Relaxed structures from a DFT study of the reaction OMe* → O* + CH3* (ligand's decomposition on a metal; following MeOH → OMe* + H) on bare Mo(110)

They can include metastable forms and reference structures, such as a clean host or a free molecule. Learned potentials proposed many of the starting structures, and made any amorphous part.

A slab (CH3Mo64O), relaxed in r2SCAN+rVV10 with the first 32 atoms held:
69
Lattice="10.8912 0 0 -3.6304 10.2683 0 0 0 22.5" pbc="T T F"
Mo 0.908 1.284 6
Mo 3.63 1.284 6
Mo 6.353 1.284 6
Mo 9.076 1.284 6
Mo 0 3.851 6
Mo 2.723 3.851 6
Mo 5.446 3.851 6
Mo 8.168 3.851 6
Mo -0.908 6.418 6
Mo 1.815 6.418 6
Mo 4.538 6.418 6
Mo 7.261 6.418 6
Mo -1.815 8.985 6
Mo 0.908 8.985 6
Mo 3.63 8.985 6
Mo 6.353 8.985 6
Mo 0 0 8.223
Mo 2.723 0 8.223
Mo 5.446 0 8.223
Mo 8.168 0 8.223
Mo -0.908 2.567 8.223
Mo 1.815 2.567 8.223
Mo 4.538 2.567 8.223
Mo 7.261 2.567 8.223
Mo -1.815 5.134 8.223
Mo 0.908 5.134 8.223
Mo 3.63 5.134 8.223
Mo 6.353 5.134 8.223
Mo -2.723 7.701 8.223
Mo 0 7.701 8.223
Mo 2.723 7.701 8.223
Mo 5.446 7.701 8.223
Mo 3.614 1.285 10.442
Mo 9.088 1.275 10.433
Mo 1.809 6.418 10.447
Mo 0.901 8.993 10.448
Mo 3.637 8.988 10.449
Mo 6.359 9 10.438
Mo 0.91 1.285 10.459
Mo 6.346 1.29 10.458
Mo 0 3.849 10.454
Mo 2.715 3.842 10.461
Mo 5.439 3.857 10.482
Mo 8.163 3.853 10.463
Mo -0.915 6.414 10.452
Mo 4.547 6.419 10.465
Mo 7.248 6.428 10.452
Mo -1.817 8.983 10.459
Mo 2.714 0.027 12.586
Mo 7.333 2.511 12.608
Mo 1.841 2.575 12.592
Mo 9.979 2.57 12.577
Mo -1.821 5.149 12.575
Mo 0.914 5.149 12.599
Mo 3.545 5.239 12.613
Mo -0.02 7.708 12.588
Mo 5.423 7.662 12.621
Mo 8.164 7.687 12.583
Mo 2.652 7.759 12.575
Mo 4.532 10.247 12.576
Mo 1.804 10.261 12.57
Mo 7.247 10.261 12.583
Mo 4.54 2.587 12.654
Mo 6.355 5.134 12.709
O 5.99 3.393 13.804
C 5.077 6.055 14.369
H 4.09 5.615 14.687
H 5.035 7.111 14.733
H 5.802 5.561 15.034

A slab (CH3Mo64O), relaxed in r2SCAN+rVV10 with the first 32 atoms held:
69
Lattice="10.8912 0 0 -3.6304 10.2683 0 0 0 22.5" pbc="T T F"
Mo 0.908 1.284 6
Mo 3.63 1.284 6
Mo 6.353 1.284 6
Mo 9.076 1.284 6
Mo 0 3.851 6
Mo 2.723 3.851 6
Mo 5.446 3.851 6
Mo 8.168 3.851 6
Mo -0.908 6.418 6
Mo 1.815 6.418 6
Mo 4.538 6.418 6
Mo 7.261 6.418 6
Mo -1.815 8.985 6
Mo 0.908 8.985 6
Mo 3.63 8.985 6
Mo 6.353 8.985 6
Mo 0 0 8.223
Mo 2.723 0 8.223
Mo 5.446 0 8.223
Mo 8.168 0 8.223
Mo -0.908 2.567 8.223
Mo 1.815 2.567 8.223
Mo 4.538 2.567 8.223
Mo 7.261 2.567 8.223
Mo -1.815 5.134 8.223
Mo 0.908 5.134 8.223
Mo 3.63 5.134 8.223
Mo 6.353 5.134 8.223
Mo -2.723 7.701 8.223
Mo 0 7.701 8.223
Mo 2.723 7.701 8.223
Mo 5.446 7.701 8.223
Mo 0.91 1.278 10.445
Mo 3.619 1.28 10.432
Mo -0.912 6.434 10.442
Mo 1.811 6.42 10.448
Mo 7.259 6.425 10.446
Mo 6.334 1.282 10.453
Mo 9.078 1.286 10.455
Mo 2.723 3.842 10.456
Mo 5.447 3.843 10.468
Mo -0.01 3.853 10.459
Mo 8.162 3.851 10.475
Mo 4.536 6.425 10.457
Mo -1.816 8.984 10.455
Mo 0.905 8.988 10.459
Mo 3.632 8.991 10.455
Mo 6.354 8.986 10.454
Mo 2.724 0.018 12.581
Mo 5.447 0.015 12.571
Mo 8.167 0.015 12.586
Mo 10.886 0 12.584
Mo -0.871 2.552 12.613
Mo 1.84 2.573 12.574
Mo 0.904 5.137 12.576
Mo 9.044 5.12 12.621
Mo 3.523 5.208 12.578
Mo 6.268 5.168 12.646
Mo -0.025 7.705 12.578
Mo 2.716 7.719 12.596
Mo 5.449 7.684 12.591
Mo 8.147 7.676 12.591
Mo 7.338 2.549 12.674
Mo 4.551 2.588 12.657
O 5.905 3.539 13.807
C 8.897 3.445 14.375
H 8.928 4.519 14.708
H 7.983 3.044 14.85
H 9.738 2.966 14.912

A slab (CH3Mo64O), relaxed in r2SCAN+rVV10 with the first 32 atoms held:
69
Lattice="10.8912 0 0 -3.6304 10.2683 0 0 0 22.5" pbc="T T F"
Mo 0.908 1.284 6
Mo 3.63 1.284 6
Mo 6.353 1.284 6
Mo 9.076 1.284 6
Mo 0 3.851 6
Mo 2.723 3.851 6
Mo 5.446 3.851 6
Mo 8.168 3.851 6
Mo -0.908 6.418 6
Mo 1.815 6.418 6
Mo 4.538 6.418 6
Mo 7.261 6.418 6
Mo -1.815 8.985 6
Mo 0.908 8.985 6
Mo 3.63 8.985 6
Mo 6.353 8.985 6
Mo 0 0 8.223
Mo 2.723 0 8.223
Mo 5.446 0 8.223
Mo 8.168 0 8.223
Mo -0.908 2.567 8.223
Mo 1.815 2.567 8.223
Mo 4.538 2.567 8.223
Mo 7.261 2.567 8.223
Mo -1.815 5.134 8.223
Mo 0.908 5.134 8.223
Mo 3.63 5.134 8.223
Mo 6.353 5.134 8.223
Mo -2.723 7.701 8.223
Mo 0 7.701 8.223
Mo 2.723 7.701 8.223
Mo 5.446 7.701 8.223
Mo 3.619 1.285 10.432
Mo 9.079 1.281 10.442
Mo 0.011 3.855 10.439
Mo 1.812 6.42 10.45
Mo 7.255 6.428 10.432
Mo 3.63 8.973 10.439
Mo 0.906 1.288 10.459
Mo 6.349 1.287 10.469
Mo 2.722 3.845 10.467
Mo 5.446 3.85 10.469
Mo 8.164 3.853 10.469
Mo -0.912 6.419 10.458
Mo 4.543 6.42 10.467
Mo -1.816 8.985 10.453
Mo 0.905 8.988 10.458
Mo 6.348 8.985 10.459
Mo 2.725 0.015 12.593
Mo 5.425 0.004 12.561
Mo 8.175 0.035 12.626
Mo 7.313 2.531 12.642
Mo 9.953 2.549 12.626
Mo 1.83 2.561 12.582
Mo 0.897 5.126 12.596
Mo 3.525 5.209 12.575
Mo 9.064 5.152 12.56
Mo -0.005 7.704 12.582
Mo 2.727 7.713 12.596
Mo 5.456 7.689 12.582
Mo 8.154 7.694 12.594
Mo -3.577 10.23 12.572
Mo 4.545 2.575 12.667
Mo 6.348 5.124 12.667
O 5.913 3.518 13.825
C 8.516 1.68 14.404
H 8.518 0.598 14.711
H 9.538 2.036 14.711
H 7.833 2.163 15.113

A slab (CH3Mo64O), relaxed in r2SCAN+rVV10 with the first 32 atoms held:
69
Lattice="10.8912 0 0 -3.6304 10.2683 0 0 0 22.5" pbc="T T F"
Mo 0.908 1.284 6
Mo 3.63 1.284 6
Mo 6.353 1.284 6
Mo 9.076 1.284 6
Mo 0 3.851 6
Mo 2.723 3.851 6
Mo 5.446 3.851 6
Mo 8.168 3.851 6
Mo -0.908 6.418 6
Mo 1.815 6.418 6
Mo 4.538 6.418 6
Mo 7.261 6.418 6
Mo -1.815 8.985 6
Mo 0.908 8.985 6
Mo 3.63 8.985 6
Mo 6.353 8.985 6
Mo 0 0 8.223
Mo 2.723 0 8.223
Mo 5.446 0 8.223
Mo 8.168 0 8.223
Mo -0.908 2.567 8.223
Mo 1.815 2.567 8.223
Mo 4.538 2.567 8.223
Mo 7.261 2.567 8.223
Mo -1.815 5.134 8.223
Mo 0.908 5.134 8.223
Mo 3.63 5.134 8.223
Mo 6.353 5.134 8.223
Mo -2.723 7.701 8.223
Mo 0 7.701 8.223
Mo 2.723 7.701 8.223
Mo 5.446 7.701 8.223
Mo 0.909 1.278 10.445
Mo 3.62 1.279 10.433
Mo -0.912 6.434 10.442
Mo 1.81 6.421 10.449
Mo 7.26 6.424 10.446
Mo 6.335 1.282 10.453
Mo 9.077 1.286 10.454
Mo 2.723 3.842 10.455
Mo 5.447 3.843 10.468
Mo -0.01 3.853 10.459
Mo 8.162 3.851 10.476
Mo 4.536 6.424 10.457
Mo -1.816 8.984 10.455
Mo 0.905 8.989 10.458
Mo 3.632 8.991 10.455
Mo 6.354 8.985 10.454
Mo 2.726 0.017 12.582
Mo 5.448 0.016 12.572
Mo 8.167 0.016 12.586
Mo 10.886 0 12.584
Mo -0.871 2.551 12.613
Mo 1.839 2.573 12.573
Mo 0.903 5.137 12.576
Mo 9.044 5.119 12.622
Mo 3.523 5.207 12.578
Mo 6.267 5.167 12.646
Mo -0.025 7.707 12.578
Mo 2.718 7.721 12.595
Mo 5.449 7.685 12.591
Mo 8.149 7.675 12.591
Mo 7.337 2.549 12.674
Mo 4.551 2.587 12.657
O 5.904 3.539 13.808
C 8.894 3.444 14.375
H 8.926 4.518 14.71
H 7.98 3.045 14.849
H 9.736 2.964 14.91
